Relaxed crystal structures

HoAu2 (I4/mmm), relaxed in r2SCAN:
{"group": "I4/mmm", "cell": {"a": 3.703, "c": 8.957}, "sites": [["Ho", "2a", 0, 0, 0], ["Au", "4e", 0, 0, 0.3353]]}

HoTiSi (P4/nmm), no spin, relaxed in r2SCAN:
{"group": "P4/nmm", "origin": 2, "cell": {"a": 4.023, "c": 7.501}, "sites": [["Ho", "2c", 0.25, 0.25, 0.6563], ["Ti", "2a", 0.75, 0.25, 0], ["Si", "2c", 0.25, 0.25, 0.2389]]}

HoRhCuSi2 (I-4m2), relaxed in r2SCAN:
{"group": "I-4m2", "cell": {"a": 3.997, "c": 9.899}, "sites": [["Ho", "2a", 0, 0, 0], ["Cu", "2c", 0, 0.5, 0.25], ["Rh", "2d", 0, 0.5, 0.75], ["Si", "4e", 0, 0, 0.3812]]}

HoRhCuSi2 (P4/nmm), relaxed in r2SCAN:
{"group": "P4/nmm", "origin": 2, "cell": {"a": 4.001, "c": 9.853}, "sites": [["Ho", "2c", 0.25, 0.25, 0.2447], ["Cu", "2a", 0.75, 0.25, 0], ["Rh", "2b", 0.75, 0.25, 0.5], ["Si", "2c", 0.25, 0.25, 0.63], ["Si", "2c", 0.25, 0.25, 0.8703]]}

Ho2Cu4Ge3Si (P4mm), relaxed in r2SCAN:
{"group": "P4mm", "cell": {"a": 3.995, "c": 10.16}, "sites": [["Ho", "1a", 0, 0, 0], ["Ho", "1b", 0.5, 0.5, 0.4949], ["Cu", "2c", 0.5, 0, 0.2547], ["Cu", "2c", 0.5, 0, 0.7465], ["Si", "1a", 0, 0, 0.377], ["Ge", "1a", 0, 0, 0.6123], ["Ge", "1b", 0.5, 0.5, 0.1193], ["Ge", "1b", 0.5, 0.5, 0.879]]}

Ho2Cu3AgSi4 (P-4m2), relaxed in r2SCAN:
{"group": "P-4m2", "cell": {"a": 3.985, "c": 10.133}, "sites": [["Ho", "2g", 0, 0.5, 0.2589], ["Ag", "1a", 0, 0, 0], ["Cu", "1b", 0.5, 0.5, 0], ["Cu", "1c", 0.5, 0.5, 0.5], ["Cu", "1d", 0, 0, 0.5], ["Si", "2g", 0, 0.5, 0.6277], ["Si", "2g", 0, 0.5, 0.8563]]}

Ho2Cu3AuSi4 (P-4m2), relaxed in r2SCAN:
{"group": "P-4m2", "cell": {"a": 3.997, "c": 10.056}, "sites": [["Ho", "2g", 0, 0.5, 0.2579], ["Au", "1a", 0, 0, 0], ["Cu", "1b", 0.5, 0.5, 0], ["Cu", "1c", 0.5, 0.5, 0.5], ["Cu", "1d", 0, 0, 0.5], ["Si", "2g", 0, 0.5, 0.6279], ["Si", "2g", 0, 0.5, 0.8582]]}

Ho2PtCu3Si4 (P-4m2), relaxed in r2SCAN:
{"group": "P-4m2", "cell": {"a": 3.989, "c": 9.914}, "sites": [["Ho", "2g", 0, 0.5, 0.2561], ["Pt", "1a", 0, 0, 0], ["Cu", "1b", 0.5, 0.5, 0], ["Cu", "1c", 0.5, 0.5, 0.5], ["Cu", "1d", 0, 0, 0.5], ["Si", "2g", 0, 0.5, 0.6305], ["Si", "2g", 0, 0.5, 0.8652]]}

Ho3Ir2Cu4Si6 (I4/mmm), relaxed in r2SCAN:
{"group": "I4/mmm", "cell": {"a": 4.003, "c": 29.465}, "sites": [["Ho", "2a", 0, 0, 0], ["Ho", "4e", 0, 0, 0.3346], ["Cu", "8g", 0, 0.5, 0.0828], ["Ir", "4d", 0, 0.5, 0.25], ["Si", "4e", 0, 0, 0.4607], ["Si", "4e", 0, 0, 0.126], ["Si", "4e", 0, 0, 0.2063]]}
